Relaxed surfaces of Gd2O3 (R-3c)

Miller indices refer to the conventional cell with roughly a = 5.9 Å, c = 15.2 Å. A slab's termination, or an adsorbate's site, needn't be the most stable one. Unless it was free, the lattice is the bulk crystal's, which may come from another functional.

A (01-12) slab (12 Gd and 18 O atoms), relaxed in r2SCAN:
30
Lattice="5.8984 0 0 0 6.1147 0 0 0 26.3323" pbc="T T F"
O 2.035 0.859 7.83
O 0.915 3.917 7.83
Gd 0.123 1.847 8.068
Gd 2.826 4.905 8.068
O 4.663 0.156 8.871
O 4.185 3.214 8.871
Gd 2.998 1.539 9.814
Gd 5.85 4.596 9.814
O 0.818 2.251 10.153
O 2.131 5.309 10.153
O 3.814 1.137 11.921
O 5.034 4.194 11.921
Gd 5.896 1.996 12.246
Gd 2.952 5.053 12.246
O 1.235 0.319 13.166
O 1.715 3.376 13.166
Gd 2.952 1.699 14.087
Gd 5.896 4.756 14.087
O 5.034 2.558 14.412
O 3.814 5.616 14.412
O 2.131 1.443 16.179
O 0.818 4.501 16.179
Gd 5.85 2.156 16.518
Gd 2.998 5.214 16.518
O 4.663 0.481 17.461
O 4.185 3.539 17.461
Gd 2.826 1.847 18.264
Gd 0.123 4.905 18.264
O 0.914 2.835 18.502
O 2.035 5.893 18.502

A (11-20) slab (16 Gd and 24 O atoms), relaxed in r2SCAN:
40
Lattice="6.1147 0 0 0.425 8.4853 0 0 0 26.6961" pbc="T T F"
O 0.734 0.862 8.109
O 4.061 7.408 8.181
O 5.272 3.43 8.503
Gd 4.756 0.857 8.898
Gd 2.01 7.495 8.947
Gd 1.231 2.872 8.988
Gd 5.148 5.572 9.071
O 1.346 5.247 9.43
O 3.081 1.889 10.123
O 5.981 7.593 10.097
O 0.118 1.995 10.707
O 2.713 7.607 11.032
O 4.308 5.175 11.059
Gd 4.495 2.977 11.735
Gd 2.018 5.507 11.769
Gd 1.768 1.123 11.951
Gd 4.834 7.379 11.994
O 2.304 3.391 12.579
O 3.98 0.928 12.84
O 0.4 6.364 13.116
O 3.308 6.357 13.548
O 5.417 3.307 13.824
O 0.979 0.844 14.085
Gd 1.515 3.112 14.714
Gd 4.989 5.341 14.67
Gd 4.903 1.258 14.929
Gd 1.691 7.214 14.895
O 0.996 5.113 15.632
O 5.516 7.546 15.605
O 3.165 2.24 15.957
O 0.202 2.347 16.541
O 3.843 5.128 16.567
O 2.362 7.474 17.234
Gd 4.675 7.149 17.593
Gd 2.053 1.363 17.676
Gd 1.698 5.226 17.717
Gd 4.642 3.378 17.767
O 4.126 0.806 18.161
O 5.762 5.313 18.483
O 2.549 3.373 18.554

A (10-14) slab (32 Gd and 48 O atoms), relaxed in r2SCAN:
80
Lattice="10.3427 0 0 3.6151 9.6903 0 0 0 27.5941" pbc="T T F"
O 2.173 3.056 8.167
O 2.526 6.442 8.278
O 5.96 5.094 8.622
O 9.631 7.184 8.58
O 9.548 0.389 8.703
O 3.912 1.098 8.702
Gd 1.59 1.043 8.96
Gd 4.494 3.227 8.99
Gd 11.831 8.2 8.993
Gd 8.118 5.644 9.137
Gd 11.713 4.694 9.197
Gd 4.496 6.64 9.424
Gd 8.307 8.962 9.503
Gd 8.174 1.873 9.553
O 9.293 3.866 9.602
O 5.874 8.524 9.693
O 6.771 0.065 9.904
O 3.388 4.655 10.18
O 6.134 2.777 10.646
O 1.305 2.193 10.793
O 13.073 7.645 10.819
O 8.064 6.962 10.869
O 11.123 5.249 11.533
O 8.651 1.466 11.638
O 4.235 0.171 11.667
O 5.167 6.185 11.66
Gd 10.001 3.301 12.03
Gd 6.345 0.844 12.078
Gd 6.381 8.018 12.056
Gd 2.938 5.66 12.207
Gd 6.151 4.272 12.405
Gd 2.756 1.798 12.462
Gd 9.628 6.707 12.487
Gd 13.181 9.187 12.467
O 8.381 4.678 12.898
O 3.892 3.729 12.955
O 10.838 8.624 12.95
O 5.005 9.594 12.954
O 6.274 2.288 13.817
O 11.3 2.732 13.778
O 3.036 7.254 13.826
O 7.81 7.456 13.769
O 3.339 1.291 14.64
O 5.841 5.115 14.641
O 10.351 6.086 14.645
O 9.192 0.342 14.697
Gd 4.475 3.222 15.132
Gd 8.007 5.523 15.127
Gd 11.56 8.003 15.107
Gd 1.079 0.747 15.189
Gd 7.907 9.05 15.386
Gd 11.228 4.175 15.516
Gd 4.465 6.692 15.538
Gd 7.573 1.718 15.564
O 2.996 4.848 15.929
O 5.679 8.525 15.935
O 8.922 3.553 15.957
O 10.065 9.461 16.062
O 13.125 7.747 16.725
O 5.926 2.825 16.803
O 8.115 7.065 16.776
O 1.096 2.242 16.949
O 3.842 0.364 17.415
O 10.803 4.954 17.691
O 4.972 6.186 17.903
O 8.28 1.154 17.994
Gd 9.4 3.147 18.041
Gd 2.54 5.747 18.092
Gd 6.35 8.07 18.17
Gd 5.861 0.326 18.396
Gd 13.071 9.065 18.458
Gd 2.736 1.792 18.604
Gd 5.641 3.976 18.635
Gd 9.358 6.51 18.601
O 3.319 3.922 18.894
O 8.026 4.631 18.892
O 11.559 7.526 19.015
O 4.886 9.616 18.974
O 8.32 8.268 19.316
O 5.058 1.964 19.429

A (0001) slab (12 Gd and 18 O atoms), relaxed in r2SCAN:
30
Lattice="5.8984 0 0 -2.9492 5.1082 0 0 0 29.8204" pbc="T T F"
Gd 0 0 7.915
O 1.964 0.097 8.619
O 4.833 1.652 8.619
O 2.051 3.359 8.619
Gd 0 3.405 9.556
Gd 2.949 1.703 10.059
O 0.918 1.921 11.132
O -1.745 3.352 11.132
O 0.826 4.943 11.132
Gd 0 0 11.998
Gd 0 3.405 12.813
O -0.828 1.485 13.667
O 2.077 3.649 13.667
O -1.249 5.083 13.667
Gd 2.949 1.703 14.475
Gd 0 0 15.346
O 3.777 0.218 16.153
O 1.249 1.728 16.153
O 3.821 3.162 16.153
Gd 0 3.405 17.007
Gd 2.949 1.703 17.822
O -0.826 1.868 18.688
O 1.745 3.458 18.688
O -0.918 4.89 18.688
Gd 0 0 19.761
Gd 0 3.405 20.265
O 4.015 0.05 21.201
O 0.985 1.606 21.201
O 3.848 3.452 21.201
Gd 2.949 1.703 21.904
